Relaxed surfaces of HfZrO4 (P21/c)

Miller indices refer to the conventional cell with roughly a = 5.1 Å, b = 10.1 Å, c = 5.2 Å, beta = 90.0°. A slab's termination, or an adsorbate's site, needn't be the most stable one. Unless it was free, the lattice is the bulk crystal's, which may come from another functional.

A (12-1) slab (16 Hf, 64 O and 16 Zr atoms), relaxed in r2SCAN:
96
Lattice="7.2938 0 0 0.24 12.4213 0 0 0 26.3575" pbc="T T F"
O 3.017 6.676 7.555
O 5.797 5.416 7.772
O 4.898 8.859 7.846
O 3.888 11.687 7.817
O 0.886 2.427 7.971
O 1.196 9.114 7.995
O 4.571 2.66 8.066
O 1.161 4.894 8.472
O 6.736 11.83 8.462
Zr 6.565 3.78 8.554
Zr 1.424 7.016 8.649
Hf 3.223 9.957 8.588
Hf 4.662 6.772 8.685
Zr 6.587 9.692 8.741
Hf 4.644 0.715 8.781
Hf 2.662 3.507 8.83
Zr 0.773 0.673 9.047
O 6.61 7.613 9.297
O 2.777 1.432 9.384
O 6.391 1.733 9.666
O 3.855 4.964 9.658
O 2.919 8.073 9.681
O 2.004 11.225 9.729
O 4.819 10.183 9.982
O 6.543 4.426 10.459
O 1.946 3.344 10.742
O 7.426 9.56 10.713
O 1.142 6.568 10.76
O 4.509 0.342 10.856
O 4.776 6.932 10.971
O 0.868 0.706 11.15
O 4.601 2.782 11.51
Hf 6.676 7.724 11.451
Zr 2.876 1.576 11.606
Zr 4.768 4.829 11.609
Zr 2.797 7.599 11.721
Hf 1.263 10.993 11.66
Hf 6.233 1.442 11.787
Hf 0.855 4.688 11.862
O 2.906 9.646 11.947
Zr 4.651 10.852 11.874
O 2.791 5.454 12.344
O 6.624 11.751 12.255
O 6.433 5.834 12.566
O 5.621 9.054 12.645
O 2.978 12.087 12.556
O 7.341 2.905 12.664
O 1.023 7.922 12.876
O 2.744 2.352 13.482
O 5.44 1.22 13.713
O 3.72 7.369 13.693
O 4.628 4.44 13.791
O 1.029 10.608 13.802
O 0.975 4.82 14.014
O 4.677 10.944 14.103
O 0.861 0.628 14.41
Hf 2.912 5.586 14.496
Zr 6.65 11.843 14.483
Zr 0.97 2.675 14.636
Hf 4.828 8.832 14.571
Zr 6.293 5.445 14.748
Hf 2.744 11.702 14.697
O 6.46 7.492 14.847
Zr 0.891 8.698 14.752
Hf 4.384 2.55 14.906
O 2.899 9.568 15.207
O 6.285 3.342 15.387
O 6.552 9.932 15.502
O 3.635 0.714 15.644
O 2.624 3.706 15.597
O 1.821 6.93 15.616
O 4.517 5.848 15.898
O 6.242 0.091 16.376
O 2.003 11.47 16.629
O 0.847 2.201 16.676
O 7.206 5.31 16.699
O 4.669 8.541 16.692
O 0.989 8.842 16.973
O 4.451 2.661 17.06
Zr 2.994 9.601 17.311
Hf 1.105 6.767 17.528
Zr 4.473 0.582 17.617
Hf 6.417 9.559 17.576
Zr 2.343 3.258 17.709
Hf 6.399 3.502 17.672
Hf 0.544 0.317 17.77
Zr 4.496 6.494 17.804
O 2.606 5.38 17.886
O 4.565 10.865 17.895
O 6.49 7.614 18.292
O 2.571 1.16 18.362
O 2.881 7.847 18.386
O 6.163 1.415 18.511
O 7.413 11.009 18.541
O 5.264 4.858 18.585
O 0.75 3.598 18.802

A (121) slab (16 Hf, 64 O and 16 Zr atoms), relaxed in r2SCAN:
96
Lattice="7.3077 0 0 -0.2396 12.4131 0 0 0 26.3377" pbc="T T F"
O 4.2 8.77 7.565
O 3.51 1.398 7.77
O 1.418 7.491 7.762
O 2.269 11.005 7.829
O 6.337 4.556 7.965
O 6.017 11.208 7.988
O 2.57 4.801 8.069
O 0.622 1.519 8.461
O 6.079 7.041 8.507
Zr 3.953 12.082 8.548
Hf 0.605 5.884 8.572
Zr 2.534 8.868 8.641
Hf 5.787 9.18 8.687
Hf 0.594 11.823 8.749
Zr 2.528 2.844 8.759
Zr 4.532 5.66 8.806
Hf 6.411 2.811 9.062
O 0.556 9.734 9.28
O 4.418 3.568 9.358
O 5.404 0.968 9.696
O 0.775 3.862 9.662
O 3.35 7.075 9.694
O 4.282 10.203 9.681
O 2.313 12.339 9.969
O 0.675 6.539 10.464
O 5.266 5.442 10.741
O 7.037 11.692 10.67
O 6.035 8.718 10.757
O 2.69 2.486 10.859
O 2.424 9.06 10.983
O 6.306 2.851 11.142
Zr 0.513 9.86 11.45
O 2.613 4.926 11.53
Zr 6.155 0.7 11.646
Hf 4.31 3.714 11.585
Hf 2.417 6.971 11.61
Hf 4.384 9.733 11.713
Zr 0.95 3.585 11.792
Hf 2.768 0.587 11.866
Zr 6.331 6.816 11.852
O 4.232 11.776 11.925
O 0.805 1.46 12.251
O 4.383 7.592 12.322
O 4.434 1.813 12.536
O 0.753 7.959 12.567
O 1.54 11.23 12.612
O 7.158 5.039 12.697
O 6.123 10.081 12.873
O 4.479 4.473 13.464
O 3.444 9.514 13.641
O 1.754 3.323 13.726
O 6.407 0.328 13.802
O 2.542 6.595 13.771
O 6.22 6.962 14.015
O 2.729 0.681 14.087
O 6.37 2.777 14.413
Hf 0.766 1.553 14.472
Zr 4.271 7.738 14.485
Zr 2.345 10.969 14.546
Hf 6.218 4.821 14.625
Zr 4.686 1.441 14.692
Hf 0.877 7.583 14.728
O 0.681 9.628 14.808
Hf 6.292 10.84 14.752
Zr 2.782 4.694 14.888
O 4.297 11.703 15.196
O 0.871 5.493 15.355
O 0.605 12.068 15.479
O 4.568 5.835 15.581
O 5.336 9.111 15.596
O 3.565 2.861 15.668
O 2.619 8.015 15.873
O 0.982 2.214 16.369
O 5.438 1.172 16.642
O -0.056 7.479 16.644
O 6.32 4.351 16.657
O 2.519 10.692 16.676
O 6.185 10.986 16.98
O 2.739 4.82 17.058
Hf 4.191 11.743 17.276
Zr 6.07 8.893 17.531
Hf 2.701 2.73 17.589
Zr 0.767 11.71 17.579
Hf 4.815 5.374 17.651
Zr 0.76 5.685 17.697
Zr 6.649 2.472 17.789
O 4.523 7.513 17.831
Hf 2.69 8.669 17.766
O 2.912 0.622 17.877
O 4.586 3.346 18.349
O 0.724 9.752 18.269
O 4.265 9.997 18.373
O 1.025 3.548 18.509
O 0.024 0.742 18.568
O 1.877 7.062 18.576
O 6.402 5.783 18.772

A (111) slab (12 Hf, 48 O and 12 Zr atoms), relaxed in r2SCAN:
72
Lattice="7.3077 0 0 3.5341 10.6877 0 0 0 26.7208" pbc="T T F"
O 8.002 5.054 7.573
O 5.23 3.918 8.132
Hf 2.358 5.694 8.641
Zr 6.404 5.436 8.684
O 4.314 6.477 8.779
O 2.554 3.744 9.047
O 2.784 1.256 9.113
O 6.343 1.524 9.178
O 8.151 6.938 9.159
Hf 4.401 2.667 9.391
Zr 0.976 2.484 9.652
O 3.419 8.936 9.732
O 7.121 4.117 10.124
Zr 9.795 10.539 10.399
O 7.951 9.313 10.56
O 2.584 6.019 10.677
O 6.192 6.437 10.708
Zr 4.262 7.415 10.747
Hf 6.395 10.636 10.69
O 0.867 0.714 10.769
O 4.529 1.156 10.977
O 4.465 3.872 11.005
Hf 8.174 7.306 11.148
O 1.731 2.893 11.566
O 5.412 8.98 11.631
Hf 6.174 4.654 11.996
O 9.864 8.046 12.184
Zr 2.817 4.531 12.267
O 8.167 5.422 12.423
O 6.443 0.119 12.49
O 6.388 2.65 12.497
O 4.524 5.841 12.597
O 2.752 0.523 12.671
Hf 0.768 1.517 12.871
Zr 4.728 1.462 13.098
O 7.245 7.639 13.13
O 3.596 3.049 13.591
Zr 6.114 9.226 13.623
Hf 10.074 9.171 13.85
O 6.318 4.847 14.123
O 8.09 10.165 14.05
O 4.454 8.038 14.223
O 4.399 10.569 14.231
O 2.675 5.265 14.297
O 0.978 2.641 14.537
Zr 8.025 6.156 14.454
Hf 4.667 6.033 14.724
O 5.43 1.707 15.09
O 9.11 7.795 15.155
Hf 2.668 3.381 15.573
O 6.377 6.816 15.715
O 6.313 9.532 15.744
Hf 4.447 0.052 16.031
Zr 6.579 3.273 15.974
O 4.65 4.25 16.013
O 8.258 4.669 16.044
O 9.975 9.974 15.952
O 2.891 1.375 16.161
Zr 1.047 0.149 16.322
O 3.721 6.571 16.597
O 7.423 1.752 16.989
Zr 9.865 8.204 17.069
Hf 6.44 8.021 17.33
O 4.499 9.164 17.543
O 2.691 3.75 17.562
O 8.058 9.431 17.607
O 8.288 6.944 17.674
O 6.528 4.211 17.942
Zr 4.438 5.252 18.037
Hf 8.484 4.994 18.08
O 5.611 6.77 18.589
O 2.84 5.634 19.148

A (11-1) slab (12 Hf, 48 O and 12 Zr atoms), relaxed in r2SCAN:
72
Lattice="7.2938 0 0 -3.5269 10.6901 0 0 0 26.76" pbc="T T F"
O -0.768 3.92 7.546
O 1.983 2.725 8.125
Zr 4.855 4.464 8.601
Hf 0.813 4.242 8.732
O 2.811 5.267 8.814
O 4.691 2.509 9.003
O 4.435 0.031 9.127
O 0.81 0.281 9.178
O -0.918 5.704 9.195
Zr 2.775 1.451 9.369
Hf 6.203 1.242 9.683
O 3.745 7.713 9.787
O 0.097 2.882 10.089
Hf -2.611 9.327 10.423
O -0.816 8.093 10.572
O 4.585 4.779 10.678
O 1.013 5.194 10.735
Zr 0.79 9.38 10.684
Hf 2.925 6.171 10.767
O 2.795 10.168 10.801
O 2.762 2.656 10.993
O -0.882 10.612 10.986
Zr -0.993 6.067 11.181
O 5.472 1.686 11.555
O 1.746 7.707 11.679
Zr 1.02 3.404 12.011
O 4.575 6.769 12.212
Hf 4.365 3.301 12.273
O 0.837 1.389 12.494
O -0.991 4.183 12.453
O -2.763 9.554 12.502
O 2.675 4.599 12.612
O 0.884 9.957 12.685
Zr 6.411 0.282 12.893
Hf 2.467 0.199 13.108
O -0.082 6.399 13.212
O 3.609 1.796 13.548
Hf 1.06 7.996 13.652
Zr 4.41 7.913 13.867
O 0.852 3.596 14.148
O -0.884 8.928 14.075
O 4.518 4.013 14.307
O 2.69 6.806 14.266
O 2.763 9.331 14.258
O 6.245 1.426 14.548
Hf -0.838 4.894 14.487
Zr 2.506 4.791 14.749
O 1.781 0.488 15.081
O -1.945 6.509 15.205
Zr 4.52 2.128 15.579
O 0.765 5.539 15.767
O 0.882 8.274 15.774
Hf 0.601 2.024 15.993
O 2.514 3.001 16.025
O -2.795 8.717 15.959
O -1.058 3.416 16.082
Zr -0.79 9.505 16.076
O 4.342 0.102 16.188
Hf 2.611 9.558 16.337
O 3.43 5.313 16.671
O 7.076 0.482 16.973
Hf 4.618 6.953 17.077
Zr 0.752 6.744 17.391
O 4.445 2.492 17.565
O 2.717 7.915 17.582
O -0.908 8.164 17.633
O -1.164 5.686 17.757
O 0.715 2.929 17.946
Hf 2.714 3.953 18.028
Zr 5.965 3.731 18.159
O 1.544 5.47 18.635
O 4.294 4.275 19.214

A (12-1) slab (24 Hf, 96 O and 24 Zr atoms), relaxed in r2SCAN with the first 48 atoms held:
144
Lattice="7.2938 0 0 0.24 12.4213 0 0 0 32.2653" pbc="T T F"
O 2.746 2.371 13.408
O 5.444 1.199 13.661
O 3.733 7.37 13.715
O 4.633 4.431 13.762
O 1.018 10.611 13.805
O 0.983 4.814 14.004
O 4.667 10.959 14.094
O 0.862 0.636 14.404
Hf 2.909 5.6 14.506
Zr 6.65 11.837 14.489
Zr 0.999 2.666 14.594
Hf 4.793 8.869 14.625
Zr 6.294 5.46 14.717
Hf 2.741 11.679 14.686
Hf 4.384 2.527 14.806
Zr 0.884 8.711 14.823
O 6.432 7.491 14.908
O 2.867 9.588 15.217
O 6.311 3.312 15.307
O 2.661 3.695 15.55
O 6.516 9.937 15.507
O 3.561 0.756 15.597
O 1.849 6.928 15.65
O 4.548 5.756 15.904
O 6.272 0.223 16.362
O 1.918 11.473 16.615
O 0.866 2.284 16.715
O 7.26 5.223 16.669
O 4.545 8.463 16.759
O 4.51 2.667 16.958
O 0.9 8.812 17.048
Zr 2.883 9.69 17.442
O 4.629 10.91 17.358
Zr 4.526 0.519 17.548
Hf 6.436 3.452 17.46
Hf 1.026 6.722 17.579
Hf 6.268 9.532 17.64
Zr 2.527 3.313 17.671
Hf 0.617 0.38 17.76
Zr 4.411 6.564 17.777
O 2.665 5.344 17.861
O 6.393 7.441 18.171
O 2.544 1.165 18.261
O 6.188 1.548 18.504
O 2.749 7.79 18.461
O 5.376 4.78 18.604
O 7.328 11.03 18.551
O 0.781 3.609 18.858
O 3.017 6.682 7.569
O 5.799 5.421 7.774
O 4.9 8.853 7.849
O 3.888 11.674 7.812
O 0.893 2.429 7.954
O 4.575 2.66 8.049
O 1.196 9.105 8.004
O 6.737 11.822 8.447
Zr 6.57 3.784 8.546
O 1.163 4.897 8.472
Hf 3.221 9.946 8.592
Hf 4.664 6.772 8.697
Zr 1.425 7.02 8.667
Zr 6.583 9.681 8.747
Hf 4.652 0.708 8.756
Hf 2.665 3.509 8.812
Zr 0.776 0.664 9.02
O 6.609 7.613 9.314
O 2.782 1.427 9.358
O 6.399 1.729 9.638
O 3.857 4.962 9.653
O 2.92 8.073 9.7
O 2.003 11.218 9.723
O 4.82 10.169 9.985
O 6.55 4.426 10.455
O 1.954 3.343 10.722
O 7.421 9.559 10.728
O 4.52 0.328 10.827
O 1.14 6.579 10.782
O 4.775 6.931 10.983
O 0.871 0.7 11.124
O 4.613 2.773 11.483
Hf 6.671 7.734 11.483
Zr 2.887 1.559 11.557
Zr 4.767 4.826 11.601
Hf 1.262 10.991 11.66
Hf 6.246 1.436 11.753
Zr 2.792 7.605 11.751
Hf 0.867 4.687 11.85
Zr 4.655 10.844 11.876
O 2.901 9.651 11.956
O 2.795 5.46 12.345
O 6.63 11.747 12.255
O 2.979 12.091 12.548
O 0.059 2.897 12.647
O 6.439 5.834 12.569
O 5.598 9.052 12.674
O 1.016 7.926 12.924
O 2.751 10.475 19.341
O 3.468 3.082 19.618
O 5.463 9.348 19.592
O 4.382 0.145 19.697
O 0.788 6.309 19.718
O 0.732 0.519 19.92
O 4.431 6.654 20.01
O 0.866 8.749 20.309
Hf 2.66 1.292 20.415
Zr 6.406 7.556 20.389
Hf 4.575 4.544 20.512
Zr 0.975 10.795 20.514
Hf 2.505 7.409 20.605
Zr 6.053 1.153 20.664
Zr 0.64 4.42 20.708
O 6.207 3.206 20.783
Hf 4.39 10.666 20.782
O 2.656 5.279 21.141
O 6.285 11.469 21.282
O 6.3 5.651 21.438
O 1.573 2.637 21.543
O 3.639 8.842 21.537
O 2.627 11.821 21.484
O 4.271 1.553 21.81
O 6.241 8.231 22.28
O 1.764 7.183 22.542
O 6.964 1.017 22.613
O 4.422 4.25 22.627
O 0.847 10.327 22.565
O 0.745 4.552 22.908
O 4.452 10.788 22.951
Zr 2.75 5.315 23.245
Hf 0.862 2.471 23.453
Hf 6.169 5.271 23.51
Zr 4.477 8.719 23.518
Zr 2.342 11.381 23.598
Hf 6.397 11.629 23.568
Zr 4.251 2.195 23.719
Hf 0.546 8.454 23.673
O 2.364 1.082 23.793
O 4.324 6.578 23.819
O 6.246 3.319 24.216
O 2.634 3.55 24.311
O 2.571 9.295 24.262
O 6.16 9.548 24.417
O 5.021 0.558 24.492
O 7.173 6.726 24.454
O 0.75 11.718 24.696

A (121) slab (24 Hf, 96 O and 24 Zr atoms), relaxed in r2SCAN with the first 48 atoms held:
144
Lattice="7.3077 0 0 -0.2396 12.4131 0 0 0 32.238" pbc="T T F"
O 4.481 4.488 13.4
O 1.752 3.302 13.674
O 2.534 6.583 13.743
O 3.43 9.52 13.658
O 6.421 0.33 13.807
O 6.216 6.952 14.006
O 2.739 0.695 14.075
O 6.368 2.786 14.417
Hf 0.767 1.552 14.471
Zr 4.272 7.752 14.5
Hf 6.188 4.82 14.59
Zr 2.386 11.001 14.605
Zr 4.683 1.413 14.683
Hf 0.88 7.594 14.698
Zr 2.796 4.661 14.788
Hf 6.301 10.861 14.817
O 0.7 9.627 14.871
O 4.33 11.719 15.213
O 0.852 5.462 15.282
O 4.534 5.83 15.545
O 0.647 12.083 15.481
O 3.638 2.893 15.63
O 5.317 9.111 15.614
O 2.587 7.926 15.888
O 0.947 2.347 16.35
O 5.525 1.161 16.624
O -0.104 7.379 16.608
O 6.307 4.443 16.693
O 2.648 10.603 16.757
O 2.682 4.811 16.956
O 6.273 10.967 17.025
O 2.834 0.645 17.367
Zr 0.738 5.611 17.45
Hf 4.301 11.825 17.421
Hf 2.654 2.679 17.54
Hf 4.654 5.453 17.648
Zr 6.159 8.86 17.555
Zr 0.909 11.685 17.633
Zr 6.569 2.521 17.738
O 4.474 7.487 17.821
Hf 2.767 8.72 17.767
O 4.625 3.321 18.232
O 0.796 9.578 18.163
O 4.421 9.942 18.431
O 1 3.689 18.495
O 0.104 0.753 18.58
O 1.782 6.971 18.564
O 6.361 5.785 18.838
O 4.202 8.777 7.579
O 3.513 1.387 7.765
O 1.418 7.496 7.764
O 2.27 10.998 7.83
O 6.332 4.559 7.949
O 6.017 11.204 7.996
O 2.569 4.802 8.053
O 0.625 1.514 8.447
O 6.079 7.046 8.509
Hf 0.602 5.89 8.565
Zr 3.957 12.071 8.551
Zr 2.522 2.838 8.734
Zr 2.534 8.87 8.653
Hf 5.789 9.183 8.704
Zr 4.53 5.663 8.79
Hf 0.6 11.813 8.754
Hf 6.409 2.804 9.037
O 4.415 3.563 9.335
O 0.558 9.737 9.294
O 0.771 3.859 9.636
O 5.407 0.962 9.69
O 3.349 7.073 9.69
O 4.285 10.205 9.698
O 2.313 12.325 9.972
O 0.671 6.537 10.462
O 5.26 5.442 10.723
O 7.043 11.693 10.681
O 2.681 2.472 10.832
O 6.039 8.727 10.776
O 2.426 9.06 10.992
O 6.303 2.847 11.117
Hf 4.301 3.699 11.538
O 2.605 4.917 11.508
Zr 0.519 9.872 11.481
Zr 6.156 0.699 11.644
Hf 2.418 6.972 11.602
Hf 4.391 9.739 11.741
Zr 0.938 3.581 11.757
Zr 6.32 6.815 11.842
Hf 2.765 0.579 11.867
O 4.238 11.782 11.934
O 0.798 1.457 12.249
O 4.38 7.597 12.327
O 4.435 1.818 12.528
O 0.748 7.962 12.568
O 1.562 11.228 12.643
O 7.147 5.029 12.68
O 6.13 10.085 12.914
O 4.712 0.188 19.324
O 3.695 5.243 19.558
O 1.732 11.458 19.595
O 2.786 2.31 19.67
O 6.407 8.455 19.71
O 6.462 2.675 19.911
O 2.736 8.816 19.989
O 6.364 10.903 20.304
Zr 4.522 3.457 20.396
Hf 0.769 9.694 20.371
Hf 6.45 0.534 20.497
Zr 2.596 6.692 20.481
Hf 1.116 3.301 20.636
Zr 4.686 9.573 20.594
O 0.929 5.355 20.73
Hf 6.541 6.574 20.7
Zr 3.015 0.4 20.757
O 4.539 7.425 21.121
O 1.109 1.213 21.246
O 0.853 7.8 21.406
O 4.803 1.546 21.462
O 5.582 4.83 21.515
O 3.559 10.993 21.557
O 2.863 3.735 21.776
O 0.981 10.361 22.266
O 6.557 0.068 22.54
O 0.185 3.199 22.548
O 5.435 9.311 22.548
O 2.763 6.414 22.602
O 2.976 0.536 22.944
O 6.427 6.709 22.903
Hf 4.433 7.468 23.201
Zr 6.312 4.609 23.448
Hf 5.053 1.089 23.534
Zr 1.012 7.434 23.504
Hf 2.695 10.873 23.484
Zr 1 1.402 23.585
O 4.762 3.227 23.729
Hf 2.932 4.382 23.673
Zr 6.645 10.614 23.687
O 2.909 8.758 23.791
O 0.965 5.471 24.185
O 4.585 11.482 24.242
O 4.509 5.713 24.289
O 1.024 11.687 24.408
O 2.116 2.776 24.474
O 0.021 8.885 24.473
O 6.64 1.496 24.659
